Relaxed structures: amorphous La44Al25Hf23Sc8 oxide

A learned potential made each cell by melting and quenching, and DFT then relaxed it at 0 K.

A cell of the glass, with its volume free (Al10Hf9La17O63Sc3), relaxed in r2SCAN+rVV10:
102
Lattice="11.3915 0 0 0 11.3915 0 0 0 11.3915" pbc="T T T"
Hf 8.318 4.953 0.007
Al 4.826 5.416 0.24
O 6.134 8.496 0.191
Hf 3.538 2.061 0.454
O 4.778 0.368 0.678
O 11.149 1.497 0.751
O 9.81 3.842 0.873
La 0.763 4.609 1.043
Hf 10.101 8.179 0.978
La 4.1 9.287 1.013
O 4.443 3.814 1.051
O 8.358 8.704 1.544
O 7.797 5.622 1.733
O 4.947 6.493 1.66
La 1.111 11.066 1.749
O 8.407 1.399 1.769
O 10.948 6.649 1.984
Sc 6.775 7.49 2.052
La 7.08 10.89 2.128
O 2.736 1.531 2.234
Hf 10.098 2.292 2.467
La 6.79 3.233 2.459
O 2.023 5.924 2.544
O 2.326 9.115 2.489
O 11.023 9.195 2.681
O 5.591 9.049 2.884
O 5.725 1.345 3.111
O 0.111 3.67 3.14
O 10.883 0.589 3.318
Hf 1.118 7.576 3.255
Al 4.011 1.476 3.46
O 8.812 3.407 3.582
La 9.539 5.623 3.749
La 3.931 5.824 3.768
Al 10.349 10.391 3.818
O 7.615 7.05 3.925
O 8.609 10.327 3.874
O 3.775 3.037 4.275
O 5.966 4.67 4.446
O 3.672 0.129 4.494
O 11.352 6.759 4.721
O 2.543 7.629 4.742
La 4.359 9.258 4.908
La 1.478 3.513 5.07
Al 6.78 6.131 5.125
O 10.748 10.023 5.475
O 5.353 7.024 5.624
O 1.431 1.316 5.725
Hf 8.436 9.662 5.76
Hf 4.986 3.513 5.939
O 6.465 9.914 5.9
Al 2.988 0.595 6.059
O 3.432 4.839 6.099
O 7.966 5.389 6.196
O 6.852 2.746 6.378
O 9.21 7.998 6.478
La 0.366 8.029 6.718
O 4.119 1.825 6.76
O 3.296 10.428 6.819
O 9.776 3.076 6.857
O 8.642 11.249 6.906
La 10.96 0.574 7.045
Al 8.165 3.776 6.973
La 6.384 0.521 7.125
O 1.031 3.795 7.308
La 4.525 6.564 7.775
O 5.128 4.257 7.938
Al 10.836 3.826 8.05
O 0.446 10.02 8.121
La 8.46 6.854 8.235
O 2.421 7.424 8.303
O 10.564 5.502 8.385
O 1.767 1.18 8.581
La 2.896 3.338 8.579
O 6.357 7.809 8.637
O 8.021 4.346 8.703
O 10.809 7.961 8.904
La 2.628 10.255 8.997
O 7.058 1.657 9.1
O 5.389 10.563 9.183
O 8.741 9.256 9.446
O 10.831 2.873 9.521
Sc 6.327 3.585 9.501
Al 10.538 9.683 9.493
O 10.555 0.164 9.6
Al 10.969 6.487 9.743
Hf 6.838 9.285 9.945
O 4.578 2.328 10.048
Al 2.447 7.018 10.046
Hf 0.676 1.447 10.268
O 3.693 5.787 10.288
Sc 5.785 0.693 10.376
La 8.902 1.504 10.736
O 6.357 5.364 10.703
O 1.003 6.22 10.651
O 2.821 8.575 10.706
O 1.976 3.013 10.901
O 9.574 6.561 10.878
O 2.19 0.28 11.14
O 7.353 11.066 11.104
O 11.066 9.459 11.233
O 7.312 3.143 11.362

A cell of the glass, with its volume free (Al10Hf9La17O63Sc3), relaxed in r2SCAN+rVV10:
102
Lattice="11.394 0 0 0 11.394 0 0 0 11.394" pbc="T T T"
O 7.292 0.942 0.021
O 6.21 3.921 0.012
O 0.278 3.92 0.346
La 9.302 8.025 0.36
Al 4.456 3.722 0.489
O 0.207 8.976 0.451
O 2.758 0.063 0.903
Al 9.959 4.013 0.968
O 3.899 5.318 0.981
O 8.894 5.459 1.097
O 1.392 6.285 1.116
O 3.383 7.938 1.077
Sc 7.188 2.509 1.343
La 6.397 5.892 1.429
O 6.217 8.875 1.396
Hf 7.374 10.778 1.421
O 4.446 2.27 1.465
Sc 4.079 9.817 1.48
O 5.403 11.293 1.646
Al 0.674 7.851 1.693
O 9.077 2.766 1.82
Al 1.114 4.461 1.899
Al 2.942 1.479 1.959
O 9.118 10.032 1.98
O 1.776 2.773 2.249
O 10.505 7.488 2.375
O 7.464 1.009 2.729
O 6.259 3.77 2.722
O 10.839 4.536 2.658
Hf 3.16 6.722 2.734
O 7.911 7.363 2.966
O 1.627 8.226 3.105
Hf 9.446 5.941 3.187
O 5.147 6.689 3.221
O 2.051 5.145 3.353
Hf 6.235 8.467 3.493
O 4.489 9.562 3.491
O 3.142 0.812 3.586
La 5.52 0.621 4.023
La 9.501 1.937 3.951
La 9.647 9.249 4.157
O 7.231 10.075 4.182
O 8.11 4.983 4.445
Hf 6.39 3.957 4.611
La 2.04 2.74 4.652
O 3.251 7.337 4.76
La 2.45 9.949 4.812
O 10.119 6.771 4.881
O 10.324 11.321 4.924
O 7.438 2.355 5.21
La 1.064 6.564 5.325
O 11.271 2.563 5.423
O 4.648 2.889 5.383
O 6.245 7.857 5.478
Al 4.712 6.972 5.622
O 5.29 5.305 5.691
O 2.031 0.731 6.152
O 2.452 4.757 6.224
O 1.033 8.746 6.324
La 8.211 6.375 6.431
O 4.028 10.247 6.423
O 5.916 0.609 6.455
Al 4.113 4.176 6.551
O 8.966 8.641 6.611
La 6.954 9.868 6.745
La 11.262 0.76 6.922
Sc 3.816 0.791 7.188
Hf 7.131 2.097 7.265
O 4.211 7.19 7.282
O 0.24 5.876 7.446
O 7.777 3.976 7.553
O 3.168 2.893 7.666
O 8.565 0.879 7.816
Hf 1.44 4.426 8.048
O 4.838 4.675 8.194
La 11.004 8.168 8.233
O 6.887 6.62 8.282
La 3.551 9.133 8.421
Al 5.192 6.366 8.46
O 5.587 2.001 8.668
O 0.313 2.938 8.735
O 5.967 9.412 8.706
O 10.893 10.466 8.931
O 3.193 0.076 8.952
Al 4.329 3.209 8.959
O 2.295 5.257 9.57
La 8.154 5.11 9.742
O 9.675 6.911 9.654
O 1.847 8.156 9.763
La 9.155 0.398 10.017
O 4.599 7.125 9.968
Al 11.223 2.826 10.423
O 3.698 2.953 10.511
Hf 6.144 8.652 10.533
O 9.502 3.323 10.626
La 1.224 10.668 10.662
La 4.82 0.747 10.754
O 11.212 1.117 10.832
O 4.489 9.799 10.849
Hf 2.734 6.718 10.867
O 7.83 9.825 10.881
O 7.191 7 11.001

A cell of the glass, with its volume free (Al10Hf9La17O63Sc3), relaxed in r2SCAN+rVV10:
102
Lattice="11.3452 0 0 0 11.3452 0 0 0 11.3452" pbc="T T T"
O 2.675 1.798 0.061
La 0.207 2.873 0.238
O 7.323 6.64 0.223
O 1.478 7.412 0.212
O 6.019 1.252 0.438
O 9.282 1.296 0.683
Al 0.904 5.858 0.732
O 11.021 9.338 0.782
O 2.054 4.587 0.942
Hf 2.063 0.162 1.042
La 4.052 3.495 1.112
O 9.625 4.193 1.233
Sc 5.968 10.749 1.314
La 7.666 2.739 1.36
O 5.171 8.904 1.551
O 11.043 6.381 1.896
O 3.939 11.283 1.932
O 0.718 1.332 2.086
O 4.861 5.696 2.124
O 7.817 10.437 2.067
La 10.173 11.074 2.09
La 6.74 7.22 2.288
Sc 0.632 8.278 2.455
O 1.825 10.008 2.513
O 2.721 7.692 2.625
O 5.807 2.564 2.792
O 3.06 2.478 3.115
Hf 9.981 4.925 3.066
Hf 3.779 9.49 3.23
Al 3.83 6.498 3.28
O 0.476 4.133 3.374
O 5.667 10.672 3.535
Sc 4.655 1.305 3.599
O 8.702 6.429 3.623
O 10.45 9.286 3.587
O 8.696 3.381 3.681
Al 7.396 10.467 3.771
Hf 1.23 2.222 3.855
O 4.91 7.773 3.964
O 10.653 1.349 4.377
O 0.387 7.223 4.448
O 7.797 8.956 4.547
O 8.045 0.523 4.624
Al 9.059 1.995 4.704
O 3.057 5.655 4.657
Hf 9.666 7.891 4.818
O 1.922 0.724 4.992
Hf 0.93 5.392 5.096
O 3.513 9.844 5.181
O 10.269 5.081 5.339
O 4.849 0.95 5.605
O 1.163 3.331 5.715
O 5.853 5.744 5.793
La 7.928 4.887 6.009
Al 3.246 0.15 6.063
Al 4.139 5.652 6.089
La 5.954 8.214 6.068
La 11.291 11.173 6.155
O 8.771 2.489 6.372
O 10.592 8.861 6.436
O 8.556 7.282 6.499
La 1.96 8.307 6.743
La 6.816 0.803 6.793
Al 2.26 3.177 7.009
O 1.206 5.805 7.012
O 3.926 7.145 6.978
O 3.648 4.283 7.084
O 3.146 1.719 7.248
O 2.095 10.634 7.222
O 5.807 10.105 7.484
La 10.668 3.566 7.657
O 6.438 3.286 7.833
O 11.162 1.236 7.874
Hf 9.341 8.488 8.045
O 8.34 10.265 8.237
O 8.517 4.795 8.343
Hf 4.603 2.922 8.4
O 1.55 3.329 8.618
O 7.253 7.939 8.719
Al 6.767 9.609 8.867
O 10.899 9.923 8.872
O 1.765 7.986 8.988
La 2.005 0.674 9.147
Al 7.872 3.209 9.135
O 4.693 1.111 9.188
O 7.444 1.404 9.231
La 2.283 5.633 9.235
O 9.656 2.913 9.65
La 6.173 5.918 9.646
O 10.175 7.56 9.614
La 9.674 0.479 9.732
O 4.32 4.096 9.899
O 4.215 6.781 10.009
Al 6.079 0.743 10.148
Hf 0.4 8.796 10.291
O 6.249 10.326 10.393
O 7.235 3.954 10.62
O 0.211 5.166 10.564
La 9.272 5.617 10.673
O 2.184 10.157 10.809
O 0.37 0.647 10.891
La 3.587 8.361 11.324

A cell of the glass, with its volume free (Al9Hf9La18O63Sc3), relaxed in r2SCAN+rVV10:
102
Lattice="11.2808 0 0 0 11.2808 0 0 0 11.2808" pbc="T T T"
O 4.883 0.969 0.096
O 3.045 6.752 0.23
Sc 0.932 6.231 0.285
O 6.993 8.008 0.307
O 3.69 3.637 0.352
Al 7.784 9.55 0.515
O 6.449 2.877 0.634
La 11.177 1.587 1.031
Al 6.182 6.542 0.951
Hf 3.532 10.986 1.029
La 11.096 9.205 1.067
Hf 6.723 0.981 1.339
O 1.052 4.069 1.306
O 2.606 9.201 1.413
O 7.603 5.604 1.463
Al 9.27 6.187 1.506
O 2.47 0.947 2.036
O 8.545 1.663 1.971
O 0.995 7.107 2.142
O 7.885 10.199 2.133
O 5.159 10.6 2.151
O 5.244 7.124 2.297
O 9.443 7.758 2.26
Hf 3.181 7.239 2.409
O 9.934 4.929 2.546
O 11.139 10.821 2.588
La 3.905 3.048 2.713
Al 0.147 4.073 2.847
O 5.962 1.511 3.182
O 11.18 2.399 3.24
La 7.889 3.643 3.344
O 2.966 5.405 3.294
La 7.227 8.164 3.542
O 5.638 4.173 3.652
La 9.163 0.199 3.817
Al 5.397 11.226 3.809
La 1.78 10.21 3.979
O 3.177 8.306 4.051
La 10.851 6.908 4.217
O 0.469 4.693 4.476
O 8.685 6.69 4.678
O 6.726 10.478 4.662
O 3.885 11.151 4.69
O 2.854 2.998 4.844
O 8.898 2.18 5.006
Hf 2.395 4.949 5.187
O 0.005 0.054 5.331
Al 5.517 4.196 5.385
O 0.289 8.739 5.456
La 0.351 2.275 5.582
O 7.198 4.452 5.754
O 6.505 7.977 5.806
O 9.001 9.83 5.816
O 4.249 5.215 6.003
O 1.908 6.72 6.016
O 5.295 2.685 6.306
Al 10.662 10.009 6.282
La 4.237 7.675 6.431
Al 3.593 10.902 6.404
Hf 7.136 9.832 6.622
O 2.593 1.021 6.846
O 2.504 9.554 6.785
La 8.104 6.196 6.865
La 7.689 2.474 7.043
O 1.721 3.789 7.055
O 5.084 10.217 7.06
Hf 3.558 2.787 7.266
Hf 1.112 7.973 7.325
O 10.721 6.841 7.519
O 7.507 0.169 7.844
O 10.864 1.589 7.927
O 9.074 4.127 7.949
O 11.101 9.689 7.97
O 5.17 6.535 8.26
O 7.481 8.706 8.335
O 2.626 7.386 8.655
O 4.12 1.509 8.849
La 11.169 3.752 8.784
La 1.444 0.341 8.942
O 3.999 4.02 8.91
O 6.682 2.838 9.235
O 7.993 6.231 9.338
La 9.751 7.725 9.444
La 5.402 10.803 9.365
La 9.271 0.323 9.539
Sc 6.379 7.463 9.544
Hf 3.777 5.868 9.629
O 4.761 8.659 10.011
O 1.704 5.019 10.085
O 1.357 2.301 10.336
Hf 4.992 2.747 10.304
O 2.97 10.566 10.361
O 9.703 2.473 10.478
La 8.059 4.177 10.493
O 0.737 7.981 10.503
Sc 2.793 8.546 10.505
O 5.527 5.799 10.778
O 11.266 11.156 10.788
O 9.262 9.452 10.878
O 7.212 11.039 10.967
Al 2.039 3.655 11.155
O 10.143 6.024 11.256

A cell of the glass, with its volume free (Al10Hf9La17O63Sc3), relaxed in r2SCAN+rVV10:
102
Lattice="11.2777 0 0 0 11.2777 0 0 0 11.2777" pbc="T T T"
La 1.057 3.41 0.016
O 9.908 6.979 0.209
O 8.508 1.226 0.638
Hf 8.658 3.204 0.621
Al 7.562 6.282 0.622
Hf 9.96 9.024 0.887
O 0.956 5.826 1.024
O 4.554 8.812 1.017
O 6.005 5.46 1.139
La 3.639 6.636 1.264
O 6.111 0.094 1.387
O 11.033 10.676 1.444
O 2.895 11.004 1.424
O 10.161 4.033 1.566
Al 1.261 0.201 1.908
La 5.068 2.006 1.911
O 1.197 1.927 2.127
Hf 10.522 5.922 2.114
O 8.418 9.564 2.19
Sc 7.947 0.246 2.276
O 7.408 3.331 2.29
O 8.294 6.306 2.266
Al 3.761 9.697 2.287
O 3.255 3.806 2.447
O 10.692 8.01 2.555
O 2.517 8.489 2.751
Hf 6.69 5.163 3.113
Al 2.171 2.739 3.33
O 9.15 1.444 3.39
O 4.942 6.13 3.497
O 1.285 10.891 3.622
Hf 0.788 8.964 3.742
O 6.547 1.063 3.804
O 4.547 10.169 3.76
O 5.455 3.578 3.853
Al 3.934 4.715 3.909
O 2.46 5.76 3.985
O 10.906 5.878 4.052
La 8.618 8.258 4.21
O 3.325 1.786 4.307
Hf 7.826 2.613 4.424
O 1.027 3.402 4.479
O 7.944 4.622 4.614
Al 5.856 10.921 4.609
La 11.015 1.36 4.735
Al 1.035 5.145 4.799
O 10.44 9.529 4.908
O 7.191 9.949 5.148
O 6.782 7.1 5.344
La 3.586 7.214 5.534
O 1.679 8.676 5.51
La 2.953 10.801 5.604
Hf 4.759 2.482 5.679
O 4.072 4.466 5.756
O 9.114 2.016 5.936
O 5.159 0.457 6.018
O 6.665 2.806 6.183
O 0.939 0.331 6.389
O 1.345 5.651 6.465
O 4.613 9.153 6.597
Sc 6.594 8.567 6.727
La 6.802 5.203 6.761
La 7.963 0.053 7.148
O 8.745 8.826 7.13
La 11.142 9.442 7.15
O 3.982 2.326 7.563
O 4.09 6.584 7.669
O 0.171 3.294 7.801
O 9.117 5.29 7.79
Sc 11.23 5.404 7.824
O 2.796 10.501 8.109
O 10.089 0.136 8.156
La 9.204 2.998 8.17
O 6.569 7.112 8.224
O 6.454 10.045 8.22
Al 4.618 10.107 8.232
La 3.143 4.633 8.256
La 1.724 1.456 8.355
O 11.065 7.351 8.594
O 5.803 4.117 8.796
O 7.256 1.565 8.854
Al 4.977 7.147 9.089
La 8.696 7.531 9.145
Hf 5.375 2.077 9.231
O 4.556 8.796 9.477
O 4.697 0.204 9.6
O 1.022 5.221 9.558
O 2.895 3.051 9.967
O 4.642 5.883 10.285
La 10.168 0.367 10.446
O 10.059 2.815 10.408
O 1.161 0.809 10.497
Hf 0.62 6.987 10.526
La 2.603 9.881 10.536
Al 5.907 4.636 10.592
O 8.81 9.663 10.617
O 2.462 7.549 10.733
O 0.25 9.042 10.732
O 7.797 4.807 10.832
O 7.091 7.59 10.923
La 6.347 9.849 10.934
O 5.671 2.911 11.088

A cell of the glass, with its volume free (Al10Hf9La17O63Sc3), relaxed in r2SCAN+rVV10:
102
Lattice="11.3037 0 0 0 11.3037 0 0 0 11.3037" pbc="T T T"
Al 5.828 6.576 0.08
O 6.728 8.079 0.208
O 1.618 5.858 0.272
O 11.234 9.269 0.522
La 1.376 0.169 0.602
Hf 1.347 7.849 0.645
O 7.132 2.403 0.706
O 8.869 5.522 0.762
La 4.909 9.857 0.819
La 9.017 8.098 1.063
O 11.024 3.772 1.154
La 8.43 0.565 1.374
La 3.252 4.636 1.479
O 5.531 6.074 1.734
Al 10.245 5.173 1.784
O 2.401 2.386 1.9
O 10.977 6.778 1.922
La 7.135 4.165 2.084
O 2.71 10.801 2.343
O 6.196 0.074 2.607
O 11.036 0.319 2.642
O 2.205 7.857 2.553
O 8.623 9.931 2.827
O 5.933 8.73 2.912
O 4.952 3.715 3.02
O 7.869 6.732 3.039
O 8.654 2.122 3.066
La 0.497 2.627 3.121
Al 6.122 7.032 3.112
La 4.142 1.337 3.204
O 9.605 4.674 3.349
Al 6.903 10.043 3.526
Al 10.275 10.299 3.531
O 0.048 8.942 3.605
O 1.319 5.029 3.707
Hf 0.679 6.935 3.737
Hf 2.185 9.589 3.819
Al 8.688 5.903 4.364
O 3.952 9.888 4.527
O 7.479 4.366 4.632
O 5.331 6.473 4.591
O 2.148 1.672 4.787
Hf 8.852 2.898 4.786
Sc 5.141 4.433 4.994
O 10.444 6.434 5.144
O 4.967 2.359 5.225
O 1.956 7.637 5.231
O 9.871 10.775 5.151
O 10.775 2.95 5.299
O 6.962 9.984 5.28
O 1.43 10.262 5.662
O 8.036 6.711 5.802
La 4.934 8.47 5.89
O 3.371 4.239 6.049
O 8.337 1.504 6.126
La 1.123 4.808 6.227
La 0.145 0.776 6.325
Hf 3.23 2.224 6.346
Al 1.542 8.737 6.563
Hf 8.473 10.495 6.558
O 4.199 0.511 6.887
O 6.048 4.472 6.938
La 6.246 1.761 7.032
Al 6.941 5.999 7.011
Hf 9.776 6.995 7.044
O 1.348 2.61 7.3
O 0.014 8.339 7.267
O 8.762 8.758 7.538
O 5.863 7.2 7.716
O 2.923 8.872 7.656
O 11.053 5.649 7.941
O 9.936 11.291 7.938
O 7.131 11.033 8.004
O 8.349 5.786 8.053
O 2.65 5.815 8.518
O 3.554 2.463 8.587
La 3.601 10.996 8.876
Al 1.822 2.309 8.986
La 4.677 4.683 8.985
O 6.408 2.37 9.231
La 7.062 8.944 9.315
O 1.465 0.598 9.352
Sc 3.24 7.818 9.438
La 10.744 9.382 9.393
La 8.587 1.074 9.513
Sc 1.047 5.661 9.583
O 4.808 9.236 9.658
O 1.169 7.688 9.844
O 9.487 3.588 9.928
O 1.015 3.447 10.016
Hf 8.663 5.413 10.002
O 9.453 7.298 10.064
O 6.725 5.432 10.386
O 8.874 10.128 10.54
O 4.292 6.56 10.598
Hf 5.537 1.866 10.921
Al 10.837 3.015 10.898
O 6.568 0.039 10.97
O 3.927 0.603 11.221
O 10.443 1.323 11.16
O 4.561 3.624 11.199
O 2.724 9.166 11.243
